Relaxed structures from a DFT study of the reaction O-AlCl2* + H2O → O-AlCl(OH)* + HCl (co-reactant's ligand exchange; following O-H* + AlCl3 → O-AlCl2* + HCl; the grafted Al is bonded to one O and one OH of the surface) on amorphous InGaZnO4 with 6.9 OH per nm²

They can include metastable forms and reference structures, such as a clean host or a free molecule. Learned potentials proposed many of the starting structures, and made any amorphous part.

A slab (AlCl2Ga12H15In12O56Zn12), relaxed in r2SCAN+rVV10 with the first 49 atoms held:
110
Lattice="10.829 0 0 0.3179 10.7511 0 0 0 27.5" pbc="T T F"
H 6.159 1.301 6.038
H 9.985 6.903 6
O 6.706 1.677 6.732
H 1.831 8.44 6.737
O 10.09 6.826 6.95
O 8.868 9.608 7.05
H 6.772 5.285 7.134
O 2.513 8.651 7.381
H 3.297 10.146 7.561
Zn 3.717 7.121 7.902
Zn 6.086 3.032 8.03
O 6.423 4.947 7.963
O 2.601 5.678 8.016
In 7.698 0.346 8.124
Zn 0.766 6.134 8.088
Ga 9.493 8.29 8.071
O 3.888 10.652 8.162
O 5.386 7.717 8.442
O 4.489 2.702 9.114
O 0.259 7.92 9.051
O 1.716 3.176 9.243
Zn 1.709 9.127 9.236
Ga 4.83 9.322 9.173
O 7.258 2.042 9.269
In 2.622 1.39 9.402
H 9.552 5.044 9.396
O 10.501 5.272 9.447
O 6.345 10.305 9.376
O 8.415 7.617 9.45
In 3.377 4.463 9.578
In 6.727 6.307 9.645
O 9.246 10.389 9.787
O 0.994 0.127 9.881
O 3.435 8.629 10.243
In 5.629 1.426 10.6
O 8.09 4.944 10.619
O 4.987 5.459 10.582
Ga 10.218 0.599 10.681
O 9.913 2.411 10.734
Zn 8.079 2.971 10.749
In 10.23 7.105 10.838
In 7.68 9.351 10.783
In 0.573 3.853 10.89
O 3.678 0.929 11.12
O 2.184 5.177 11.183
Zn 4.381 7.154 11.381
O 6.287 7.765 11.385
O 6.467 2.804 11.964
Zn 2.419 8.977 11.968
O 0.56 8.519 11.848
O 6.571 0.075 11.985
O 10.413 5.525 12.196
O 1.531 2.354 12.256
Zn 5.7 4.585 12.289
O 9.994 0.346 12.531
Ga 8.695 4.954 12.469
O 8.753 8.304 12.454
Ga 2.92 1.221 12.839
O 3.307 7.366 12.896
Ga 7.092 7.537 13.057
Ga 10.264 9.327 13.062
O 7.188 5.722 13.207
O 8.902 3.321 13.278
In 2.289 5.456 13.258
O 2.983 10.171 13.32
In 6.562 1.305 13.601
In 10.739 2.196 13.582
O 4.237 4.651 13.61
O 4.411 1.682 13.885
O 6.016 8.405 14.233
Zn 4.112 8.622 14.172
O 1.009 4.085 14.571
Ga 4.73 3.298 14.717
O 1.253 6.699 14.673
O 1.487 1.326 14.814
O 10.749 9.523 14.807
O 6.556 3.036 14.889
Zn 1.81 10.192 14.996
O 7.346 0.031 15.068
Ga 8.341 3.444 15.164
H 1.816 7.34 15.159
O 9.543 2.033 15.384
O 9.192 5.089 15.432
Zn 9.148 0.182 15.694
Ga 0.277 5.473 15.717
O 2.859 8.689 15.689
Ga 6.867 9.238 15.662
O 8.311 8.157 15.985
In 1.698 2.775 16.239
O 3.784 3.316 16.328
Zn 10.341 8.57 16.535
H 3.396 8.883 16.473
Ga 8.579 6.447 16.561
H 10.204 2.184 16.669
H 3.805 4.167 16.785
O 5.489 9.346 16.835
O 10.382 6.743 16.986
O 1.418 4.721 17.099
O 7.978 3.261 17.265
O 10.357 10.306 17.325
H 5.495 10.139 17.378
O 10.803 2.266 17.506
H 7.569 4.101 17.599
O 7.267 5.725 17.583
H 8.805 3.142 17.758
Cl 2.347 0.515 17.867
H 1.033 4.827 17.976
H 6.751 6.357 18.09
Al 0.145 0.658 18.264
Cl 10.62 0.66 20.338

A slab (AlCl2Ga12H15In12O56Zn12), relaxed in r2SCAN+rVV10 with the first 49 atoms held:
110
Lattice="10.829 0 0 0.3179 10.7511 0 0 0 27.5" pbc="T T F"
H 6.159 1.301 6.038
H 9.985 6.903 6
O 6.706 1.677 6.732
H 1.831 8.44 6.737
O 10.09 6.826 6.95
O 8.868 9.608 7.05
H 6.772 5.285 7.134
O 2.513 8.651 7.381
H 3.297 10.146 7.561
Zn 3.717 7.121 7.902
Zn 6.086 3.032 8.03
O 6.423 4.947 7.963
O 2.601 5.678 8.016
In 7.698 0.346 8.124
Zn 0.766 6.134 8.088
Ga 9.493 8.29 8.071
O 3.888 10.652 8.162
O 5.386 7.717 8.442
O 4.489 2.702 9.114
O 0.259 7.92 9.051
O 1.716 3.176 9.243
Zn 1.709 9.127 9.236
Ga 4.83 9.322 9.173
O 7.258 2.042 9.269
In 2.622 1.39 9.402
H 9.552 5.044 9.396
O 10.501 5.272 9.447
O 6.345 10.305 9.376
O 8.415 7.617 9.45
In 3.377 4.463 9.578
In 6.727 6.307 9.645
O 9.246 10.389 9.787
O 0.994 0.127 9.881
O 3.435 8.629 10.243
In 5.629 1.426 10.6
O 8.09 4.944 10.619
O 4.987 5.459 10.582
Ga 10.218 0.599 10.681
O 9.913 2.411 10.734
Zn 8.079 2.971 10.749
In 10.23 7.105 10.838
In 7.68 9.351 10.783
In 0.573 3.853 10.89
O 3.678 0.929 11.12
O 2.184 5.177 11.183
Zn 4.381 7.154 11.381
O 6.287 7.765 11.385
O 6.467 2.804 11.964
Zn 2.419 8.977 11.968
O 0.546 8.528 11.868
O 6.55 0.067 11.97
O 1.541 2.351 12.242
Zn 5.716 4.591 12.24
O 10.423 5.535 12.198
Ga 8.706 4.979 12.443
O 10.011 0.36 12.543
O 8.738 8.308 12.466
Ga 2.924 1.222 12.855
O 3.293 7.355 12.893
Ga 7.078 7.539 13.07
Ga 10.237 9.344 13.079
O 8.94 3.304 13.192
O 7.197 5.717 13.206
In 2.292 5.439 13.27
O 3.011 10.157 13.317
O 4.27 4.662 13.549
In 6.529 1.272 13.595
In 10.793 2.204 13.624
O 4.419 1.717 13.908
O 5.99 8.421 14.237
Zn 4.091 8.594 14.183
O 1.068 4.041 14.567
Ga 4.799 3.368 14.689
O 1.239 6.629 14.714
O 1.543 1.288 14.771
O 10.706 9.528 14.838
Zn 1.761 10.155 14.935
O 7.737 10.711 14.936
O 6.605 2.971 14.968
Ga 8.379 3.444 14.989
H 1.762 7.31 15.188
O 9.169 5.036 15.405
O 9.576 2.123 15.483
Ga 6.876 9.251 15.646
Zn 9.134 0.276 15.723
Ga 0.247 5.389 15.74
O 2.81 8.674 15.666
O 8.178 8.04 16.033
In 1.873 2.686 16.239
O 3.837 3.612 16.252
Zn 10.168 8.519 16.514
H 3.178 8.79 16.55
Ga 8.509 6.32 16.61
H 3.973 0.607 16.837
O 5.514 9.782 16.756
H 10.48 2.02 16.984
H 4.323 3.331 17.037
O 10.315 6.69 16.96
O 1.14 4.459 17.15
O 3.292 1.151 17.286
O 9.944 10.199 17.385
O 7.263 5.402 17.507
O 0.403 1.74 17.564
H 5.789 9.802 17.679
H 2.813 0.514 17.858
H 0.719 4.483 18.015
H 6.764 5.919 18.144
Al 10.684 0.286 18.463
Cl 1.955 9.791 18.754
Cl 9.824 0.835 20.31

A slab (AlCl2Ga12H15In12O56Zn12), relaxed in r2SCAN+rVV10 with the first 49 atoms held:
110
Lattice="10.829 0 0 0.3179 10.7511 0 0 0 27.5" pbc="T T F"
H 6.159 1.301 6.038
H 9.985 6.903 6
O 6.706 1.677 6.732
H 1.831 8.44 6.737
O 10.09 6.826 6.95
O 8.868 9.608 7.05
H 6.772 5.285 7.134
O 2.513 8.651 7.381
H 3.297 10.146 7.561
Zn 3.717 7.121 7.902
Zn 6.086 3.032 8.03
O 6.423 4.947 7.963
O 2.601 5.678 8.016
In 7.698 0.346 8.124
Zn 0.766 6.134 8.088
Ga 9.493 8.29 8.071
O 3.888 10.652 8.162
O 5.386 7.717 8.442
O 4.489 2.702 9.114
O 0.259 7.92 9.051
O 1.716 3.176 9.243
Zn 1.709 9.127 9.236
Ga 4.83 9.322 9.173
O 7.258 2.042 9.269
In 2.622 1.39 9.402
H 9.552 5.044 9.396
O 10.501 5.272 9.447
O 6.345 10.305 9.376
O 8.415 7.617 9.45
In 3.377 4.463 9.578
In 6.727 6.307 9.645
O 9.246 10.389 9.787
O 0.994 0.127 9.881
O 3.435 8.629 10.243
In 5.629 1.426 10.6
O 8.09 4.944 10.619
O 4.987 5.459 10.582
Ga 10.218 0.599 10.681
O 9.913 2.411 10.734
Zn 8.079 2.971 10.749
In 10.23 7.105 10.838
In 7.68 9.351 10.783
In 0.573 3.853 10.89
O 3.678 0.929 11.12
O 2.184 5.177 11.183
Zn 4.381 7.154 11.381
O 6.287 7.765 11.385
O 6.467 2.804 11.964
Zn 2.419 8.977 11.968
O 0.567 8.514 11.861
O 6.578 0.088 11.971
O 10.429 5.537 12.21
O 1.532 2.377 12.298
Zn 5.71 4.606 12.255
Ga 8.696 4.997 12.424
O 8.777 8.317 12.374
O 10.027 0.359 12.545
Ga 2.908 1.227 12.817
O 3.238 7.344 12.873
Ga 10.25 9.331 13.044
O 8.933 3.315 13.153
O 7.185 5.717 13.196
Ga 7.151 7.57 13.175
In 2.233 5.447 13.263
O 2.899 10.204 13.328
O 4.223 4.682 13.549
In 6.431 1.262 13.598
In 10.771 2.197 13.65
O 4.346 1.717 13.915
O 5.849 8.58 14.059
Zn 3.988 8.595 14.159
O 0.958 4.061 14.613
Ga 4.701 3.367 14.685
O 1.184 6.646 14.72
O 10.682 9.577 14.816
O 1.469 1.337 14.942
O 6.515 2.985 14.937
Ga 8.287 3.408 14.907
Zn 1.74 10.214 14.983
O 7.195 0.036 15.095
O 8.129 7.863 15.074
H 1.723 7.318 15.188
O 9.45 2.066 15.412
O 9.089 4.939 15.458
Ga 6.837 9.148 15.508
Zn 9.01 0.233 15.646
Ga 10.962 5.424 15.719
O 2.756 8.682 15.674
Ga 8.325 6.428 16.249
O 3.737 3.53 16.26
In 1.659 2.776 16.376
Zn 10.27 8.546 16.435
H 3.137 8.772 16.556
H 3.852 4.382 16.698
O 10.091 6.766 16.833
H 10.19 2.032 16.884
O 5.903 8.892 17.037
O 1.076 4.64 17.198
O 6.849 6.048 17.177
O 9.751 10.142 17.33
H 6.367 6.871 17.352
O 10.879 1.838 17.577
H 6.233 9.409 17.778
H 3.778 1.846 17.893
O 2.828 1.825 18.048
H 0.634 4.698 18.052
H 2.566 0.919 18.32
Al 10.441 0.314 18.401
Cl 1.805 9.898 18.544
Cl 9.638 0.676 20.314

A slab (AlCl2Ga12H15In12O56Zn12), relaxed in r2SCAN+rVV10 with the first 49 atoms held:
110
Lattice="10.829 0 0 0.3179 10.7511 0 0 0 27.5" pbc="T T F"
H 6.159 1.301 6.038
H 9.985 6.903 6
O 6.706 1.677 6.732
H 1.832 8.44 6.737
O 10.09 6.826 6.95
O 8.868 9.608 7.05
H 6.772 5.285 7.134
O 2.513 8.651 7.381
H 3.297 10.146 7.561
Zn 3.717 7.121 7.902
Zn 6.086 3.032 8.03
O 6.423 4.947 7.963
O 2.601 5.678 8.016
In 7.698 0.346 8.124
Zn 0.766 6.134 8.088
Ga 9.493 8.29 8.071
O 3.888 10.652 8.162
O 5.386 7.717 8.442
O 4.489 2.702 9.114
O 0.259 7.92 9.051
O 1.716 3.176 9.243
Zn 1.709 9.127 9.236
Ga 4.83 9.322 9.173
O 7.258 2.042 9.269
In 2.622 1.39 9.402
H 9.552 5.044 9.396
O 10.501 5.272 9.447
O 8.415 7.617 9.45
O 6.345 10.305 9.376
In 3.377 4.463 9.578
In 6.727 6.307 9.645
O 9.246 10.39 9.787
O 0.994 0.127 9.881
O 3.435 8.628 10.243
In 5.629 1.426 10.6
O 8.09 4.944 10.619
O 4.987 5.459 10.582
Ga 10.218 0.599 10.681
O 9.913 2.411 10.734
Zn 8.079 2.971 10.749
In 10.23 7.105 10.838
In 7.68 9.351 10.783
In 0.573 3.853 10.89
O 3.678 0.929 11.12
O 2.184 5.177 11.183
Zn 4.381 7.154 11.381
O 6.286 7.765 11.385
O 6.467 2.804 11.964
Zn 2.419 8.978 11.968
O 0.56 8.52 11.856
O 6.585 0.08 11.986
O 1.536 2.345 12.235
O 10.4 5.524 12.195
Zn 5.688 4.58 12.296
O 9.984 0.346 12.526
Ga 8.68 4.959 12.463
O 8.758 8.304 12.457
Ga 2.921 1.214 12.847
O 3.321 7.361 12.902
Ga 7.095 7.541 13.056
Ga 10.264 9.331 13.071
O 7.176 5.726 13.208
O 8.871 3.314 13.261
In 2.299 5.45 13.261
O 3.004 10.159 13.317
In 10.733 2.196 13.543
In 6.583 1.313 13.599
O 4.24 4.628 13.626
O 4.431 1.66 13.876
O 6.052 8.458 14.222
Zn 4.142 8.625 14.167
O 0.978 4.097 14.529
Ga 4.697 3.264 14.74
O 1.252 6.702 14.658
O 1.508 1.305 14.765
O 10.753 9.551 14.814
O 6.55 3.006 14.957
Zn 1.832 10.171 14.991
O 7.421 0.091 15.098
Ga 8.376 3.436 15.145
H 1.815 7.34 15.15
O 9.676 2.128 15.409
O 9.157 5.103 15.436
Zn 9.247 0.302 15.723
Ga 0.247 5.485 15.675
O 2.868 8.649 15.666
Ga 6.905 9.297 15.651
O 8.293 8.162 16.014
In 1.505 2.722 16.221
O 3.654 3.267 16.295
Zn 10.306 8.595 16.52
H 3.381 8.844 16.465
Ga 8.58 6.458 16.584
H 3.639 4.124 16.739
O 5.493 9.428 16.781
O 10.387 6.764 16.96
O 1.295 4.658 17.079
H 7.218 2.65 17.276
O 7.992 3.228 17.287
H 5.454 10.235 17.301
O 10.331 10.309 17.357
H 10.067 2.512 17.594
H 7.662 4.116 17.621
O 7.345 5.675 17.661
Cl 2.351 0.367 17.785
O 0.117 2.206 17.868
H 0.916 4.773 17.957
H 6.958 6.235 18.338
Al 0.208 0.495 18.375
Cl 10.806 0.167 20.44

A slab (AlClGa12H14In12O56Zn12), relaxed in r2SCAN+rVV10 with the first 49 atoms held:
108
Lattice="10.829 0 0 0.3179 10.7511 0 0 0 27.5" pbc="T T F"
H 6.159 1.301 6.038
H 9.985 6.903 6
O 6.706 1.677 6.732
H 1.831 8.44 6.737
O 10.09 6.826 6.95
O 8.868 9.608 7.05
H 6.772 5.285 7.134
O 2.513 8.651 7.381
H 3.297 10.146 7.561
Zn 3.717 7.121 7.902
Zn 6.086 3.032 8.03
O 6.423 4.947 7.963
O 2.601 5.678 8.016
In 7.698 0.346 8.124
Zn 0.766 6.134 8.088
Ga 9.493 8.29 8.071
O 3.888 10.652 8.162
O 5.386 7.717 8.442
O 4.489 2.702 9.114
O 0.259 7.92 9.051
O 1.716 3.176 9.243
Zn 1.709 9.127 9.236
Ga 4.83 9.322 9.173
O 7.258 2.042 9.269
In 2.622 1.39 9.402
H 9.552 5.044 9.396
O 10.501 5.272 9.447
O 6.345 10.305 9.376
O 8.415 7.617 9.45
In 3.377 4.463 9.578
In 6.727 6.307 9.645
O 9.246 10.389 9.787
O 0.994 0.127 9.881
O 3.435 8.629 10.243
In 5.629 1.426 10.6
O 8.09 4.944 10.619
O 4.987 5.459 10.582
Ga 10.218 0.599 10.681
O 9.913 2.411 10.734
Zn 8.079 2.971 10.749
In 10.23 7.105 10.838
In 7.68 9.351 10.783
In 0.573 3.853 10.89
O 3.678 0.929 11.12
O 2.184 5.177 11.183
Zn 4.381 7.154 11.381
O 6.287 7.765 11.385
O 6.467 2.804 11.964
Zn 2.419 8.977 11.968
O 0.556 8.531 11.849
O 6.564 0.069 11.98
O 1.523 2.342 12.21
O 10.417 5.539 12.198
Zn 5.678 4.577 12.288
Ga 8.694 4.989 12.427
O 9.97 0.348 12.53
O 8.762 8.308 12.463
Ga 2.896 1.205 12.86
O 3.292 7.342 12.876
Ga 7.104 7.54 13.063
Ga 10.286 9.332 13.092
O 8.917 3.323 13.186
O 7.191 5.717 13.21
In 2.277 5.454 13.259
O 3.002 10.144 13.344
In 10.735 2.167 13.548
In 6.532 1.264 13.609
O 4.241 4.641 13.641
O 4.418 1.68 13.883
Zn 4.126 8.606 14.121
O 6.021 8.431 14.218
O 0.962 4.092 14.521
O 1.53 1.332 14.691
Ga 4.743 3.283 14.738
O 1.211 6.687 14.655
O 10.779 9.571 14.832
O 6.579 2.988 14.964
Ga 8.355 3.461 14.977
O 7.373 0.022 15.066
H 1.798 7.32 15.135
Zn 1.887 10.19 15.138
O 9.549 2.125 15.444
O 9.142 5.029 15.495
O 2.899 8.519 15.631
Zn 9.161 0.266 15.731
Ga 0.228 5.474 15.705
Ga 6.882 9.228 15.658
O 8.279 8.087 15.932
In 1.649 2.77 16.134
O 3.752 3.209 16.33
H 3.408 8.58 16.448
Zn 10.24 8.557 16.482
Ga 8.51 6.39 16.622
H 3.839 3.993 16.886
O 5.524 9.41 16.861
O 10.329 6.73 16.968
H 10.267 2.233 17.064
O 1.343 4.671 17.065
O 1.91 0.09 17.169
O 10.224 10.269 17.364
H 5.73 10.066 17.533
O 0.235 2.089 17.624
O 7.175 5.678 17.574
H 2.999 10.448 17.585
H 0.953 4.731 17.944
H 6.664 6.347 18.04
Al 0.402 0.361 18.093
Cl 0.767 0.04 20.147

A slab (AlClGa12H14In12O56Zn12), relaxed in r2SCAN+rVV10 with the first 49 atoms held:
108
Lattice="10.829 0 0 0.3179 10.7511 0 0 0 27.5" pbc="T T F"
H 6.159 1.301 6.038
H 9.985 6.903 6
O 6.706 1.677 6.732
H 1.831 8.44 6.737
O 10.09 6.826 6.95
O 8.868 9.608 7.05
H 6.772 5.285 7.134
O 2.513 8.651 7.381
H 3.297 10.146 7.561
Zn 3.717 7.121 7.902
Zn 6.086 3.032 8.03
O 6.423 4.947 7.963
O 2.601 5.678 8.016
In 7.698 0.346 8.124
Zn 0.766 6.134 8.088
Ga 9.493 8.29 8.071
O 3.888 10.652 8.162
O 5.386 7.717 8.442
O 4.489 2.702 9.114
O 0.259 7.92 9.051
O 1.716 3.176 9.243
Zn 1.709 9.127 9.236
Ga 4.83 9.322 9.173
O 7.258 2.042 9.269
In 2.622 1.39 9.402
H 9.552 5.044 9.396
O 10.501 5.272 9.447
O 6.345 10.305 9.376
O 8.415 7.617 9.45
In 3.377 4.463 9.578
In 6.727 6.307 9.645
O 9.246 10.389 9.787
O 0.994 0.127 9.881
O 3.435 8.629 10.243
In 5.629 1.426 10.6
O 8.09 4.944 10.619
O 4.987 5.459 10.582
Ga 10.218 0.599 10.681
O 9.913 2.411 10.734
Zn 8.079 2.971 10.749
In 10.23 7.105 10.838
In 7.68 9.351 10.783
In 0.573 3.853 10.89
O 3.678 0.929 11.12
O 2.184 5.177 11.183
Zn 4.381 7.154 11.381
O 6.287 7.765 11.385
O 6.467 2.804 11.964
Zn 2.419 8.977 11.968
O 0.554 8.534 11.849
O 6.572 0.071 11.976
O 1.523 2.338 12.209
O 10.412 5.536 12.196
Zn 5.673 4.576 12.286
Ga 8.689 4.987 12.431
O 9.969 0.351 12.532
O 8.758 8.309 12.471
Ga 2.9 1.204 12.858
O 3.296 7.342 12.878
Ga 7.098 7.545 13.065
Ga 10.283 9.335 13.094
O 8.912 3.319 13.193
O 7.182 5.719 13.207
In 2.275 5.458 13.257
O 2.998 10.145 13.346
In 6.553 1.264 13.605
In 10.739 2.171 13.554
O 4.233 4.631 13.644
O 4.439 1.674 13.852
Zn 4.125 8.604 14.123
O 6.024 8.447 14.224
O 0.984 4.098 14.512
O 1.185 6.701 14.627
O 1.531 1.342 14.7
Ga 4.748 3.276 14.725
O 10.771 9.575 14.836
O 6.583 2.977 14.98
Ga 8.358 3.468 14.988
O 7.389 0.02 15.069
H 1.774 7.331 15.111
Zn 1.884 10.199 15.136
O 9.561 2.142 15.463
O 9.141 5.056 15.457
O 2.881 8.514 15.619
Zn 9.177 0.28 15.742
Ga 0.219 5.485 15.685
Ga 6.874 9.243 15.672
O 8.251 8.098 16.012
In 1.664 2.792 16.139
O 3.78 3.171 16.33
H 3.371 8.534 16.449
Zn 10.233 8.565 16.493
Ga 8.515 6.384 16.639
O 5.501 9.457 16.86
H 4.258 2.66 16.992
O 1.288 4.669 17.048
O 10.331 6.738 16.962
H 10.302 2.234 17.119
O 1.962 0.093 17.165
O 10.257 10.276 17.369
H 3.046 10.405 17.544
O 0.284 2.074 17.65
O 7.249 5.564 17.595
H 5.81 9.759 17.718
H 0.92 4.742 17.934
H 6.63 6.167 18.012
Al 0.453 0.342 18.095
Cl 1.149 10.729 20.141

A slab (AlClGa12H14In12O56Zn12), relaxed in r2SCAN+rVV10 with the first 49 atoms held:
108
Lattice="10.829 0 0 0.3179 10.7511 0 0 0 27.5" pbc="T T F"
H 6.159 1.301 6.038
H 9.985 6.903 6
O 6.706 1.677 6.732
H 1.831 8.44 6.737
O 10.09 6.826 6.95
O 8.868 9.608 7.05
H 6.772 5.285 7.134
O 2.513 8.651 7.381
H 3.297 10.146 7.561
Zn 3.717 7.121 7.902
Zn 6.086 3.032 8.03
O 6.423 4.947 7.963
O 2.601 5.678 8.016
In 7.698 0.346 8.124
Zn 0.766 6.134 8.088
Ga 9.493 8.29 8.071
O 3.888 10.652 8.162
O 5.386 7.717 8.442
O 4.489 2.702 9.114
O 0.259 7.92 9.051
O 1.716 3.176 9.243
Zn 1.709 9.127 9.236
Ga 4.83 9.322 9.173
O 7.258 2.042 9.269
In 2.622 1.39 9.402
H 9.552 5.044 9.396
O 10.501 5.272 9.447
O 6.345 10.305 9.376
O 8.415 7.617 9.45
In 3.377 4.463 9.578
In 6.727 6.307 9.645
O 9.246 10.389 9.787
O 0.994 0.127 9.881
O 3.435 8.629 10.243
In 5.629 1.426 10.6
O 8.09 4.944 10.619
O 4.987 5.459 10.582
Ga 10.218 0.599 10.681
O 9.913 2.411 10.734
Zn 8.079 2.971 10.749
In 10.23 7.105 10.838
In 7.68 9.351 10.783
In 0.573 3.853 10.89
O 3.678 0.929 11.12
O 2.184 5.177 11.183
Zn 4.381 7.154 11.381
O 6.287 7.765 11.385
O 6.467 2.804 11.964
Zn 2.419 8.977 11.968
O 0.555 8.532 11.842
O 6.561 0.071 11.983
O 10.428 5.543 12.2
O 1.529 2.357 12.265
Zn 5.686 4.577 12.285
Ga 8.701 4.997 12.423
O 8.751 8.3 12.447
O 9.985 0.356 12.532
Ga 2.912 1.214 12.836
O 3.294 7.355 12.892
Ga 7.091 7.538 13.065
Ga 10.256 9.333 13.062
O 8.925 3.337 13.181
O 7.197 5.716 13.211
In 2.273 5.447 13.27
O 2.975 10.169 13.327
In 6.515 1.261 13.62
In 10.744 2.188 13.607
O 4.236 4.646 13.617
O 4.398 1.687 13.891
O 6.001 8.422 14.212
Zn 4.098 8.605 14.178
O 0.975 4.065 14.582
Ga 4.72 3.3 14.735
O 1.239 6.663 14.701
O 1.452 1.306 14.826
O 10.73 9.529 14.804
O 6.554 3.001 14.941
Ga 8.325 3.477 14.961
Zn 1.793 10.171 15.01
O 7.338 0.013 15.079
H 1.795 7.314 15.182
O 9.467 2.099 15.416
O 9.145 5.015 15.512
Zn 9.145 0.232 15.714
Ga 0.241 5.445 15.748
O 2.844 8.66 15.684
Ga 6.871 9.207 15.663
O 8.292 8.088 15.915
In 1.658 2.737 16.272
O 3.753 3.286 16.326
Zn 10.261 8.546 16.504
H 3.37 8.849 16.476
Ga 8.505 6.392 16.615
H 3.832 4.094 16.848
O 5.494 9.293 16.838
H 10.132 2.269 16.914
O 10.325 6.719 16.982
O 1.361 4.678 17.129
O 10.31 10.278 17.314
H 5.488 10.078 17.394
O 7.128 5.726 17.54
O 10.848 2.203 17.602
Cl 2.365 0.463 17.815
H 6.594 6.424 17.932
H 0.942 4.75 17.994
Al 0.142 0.556 18.302
O 10.738 0.347 19.968
H 0.491 0.689 20.643

A slab (AlClGa12H14In12O56Zn12), relaxed in r2SCAN+rVV10 with the first 49 atoms held:
108
Lattice="10.829 0 0 0.3179 10.7511 0 0 0 27.5" pbc="T T F"
H 6.159 1.301 6.038
H 9.985 6.903 6
O 6.706 1.677 6.732
H 1.832 8.44 6.737
O 10.09 6.826 6.95
O 8.868 9.608 7.05
H 6.772 5.285 7.134
O 2.513 8.651 7.381
H 3.297 10.146 7.561
Zn 3.717 7.121 7.902
Zn 6.086 3.032 8.03
O 6.423 4.947 7.963
O 2.601 5.678 8.016
In 7.698 0.346 8.124
Zn 0.766 6.134 8.088
Ga 9.493 8.29 8.071
O 3.888 10.652 8.162
O 5.386 7.717 8.442
O 4.489 2.702 9.114
O 0.259 7.92 9.051
O 1.716 3.176 9.243
Zn 1.709 9.127 9.236
Ga 4.83 9.322 9.173
O 7.258 2.042 9.269
In 2.622 1.39 9.402
H 9.552 5.044 9.396
O 10.501 5.272 9.447
O 8.415 7.617 9.45
O 6.345 10.305 9.376
In 3.377 4.463 9.578
In 6.727 6.307 9.645
O 9.246 10.39 9.787
O 0.994 0.127 9.881
O 3.435 8.628 10.243
In 5.629 1.426 10.6
O 8.09 4.944 10.619
O 4.987 5.459 10.582
Ga 10.218 0.599 10.681
O 9.913 2.411 10.734
Zn 8.079 2.971 10.749
In 10.23 7.105 10.838
In 7.68 9.351 10.783
In 0.573 3.853 10.89
O 3.678 0.929 11.12
O 2.184 5.177 11.183
Zn 4.381 7.154 11.381
O 6.286 7.765 11.385
O 6.467 2.804 11.964
Zn 2.419 8.978 11.968
O 0.556 8.532 11.848
O 6.565 0.069 11.98
O 1.524 2.342 12.203
O 10.414 5.538 12.196
Zn 5.679 4.577 12.288
Ga 8.692 4.989 12.427
O 9.968 0.348 12.53
O 8.76 8.307 12.465
Ga 2.895 1.205 12.862
O 3.296 7.343 12.879
Ga 7.101 7.541 13.063
Ga 10.283 9.333 13.09
O 8.914 3.322 13.187
O 7.189 5.717 13.209
In 2.282 5.452 13.257
O 3.008 10.142 13.343
In 10.734 2.171 13.541
In 6.537 1.263 13.61
O 4.243 4.637 13.641
O 4.422 1.679 13.881
Zn 4.13 8.603 14.128
O 6.027 8.429 14.227
O 0.964 4.089 14.514
O 1.205 6.685 14.643
O 1.531 1.332 14.674
Ga 4.746 3.28 14.739
O 10.778 9.568 14.83
O 6.583 2.985 14.966
Ga 8.359 3.461 14.982
O 7.39 0.019 15.061
H 1.79 7.321 15.123
Zn 1.885 10.189 15.123
O 9.562 2.132 15.45
O 9.141 5.037 15.486
O 2.886 8.512 15.626
Zn 9.177 0.27 15.734
Ga 0.228 5.472 15.696
Ga 6.885 9.236 15.665
O 8.274 8.093 15.974
In 1.646 2.76 16.128
O 3.749 3.206 16.326
H 3.376 8.566 16.455
Zn 10.245 8.557 16.487
Ga 8.517 6.388 16.634
O 5.514 9.453 16.848
H 3.83 3.992 16.881
O 10.339 6.728 16.965
O 1.939 0.117 17.139
H 10.276 2.237 17.105
O 1.343 4.666 17.055
O 10.254 10.27 17.363
H 5.734 10.085 17.538
H 3.053 10.496 17.526
O 0.254 2.087 17.646
O 7.205 5.641 17.592
H 0.956 4.729 17.934
Al 0.439 0.353 18.087
H 6.707 6.285 18.102
Cl 1.156 10.743 20.129
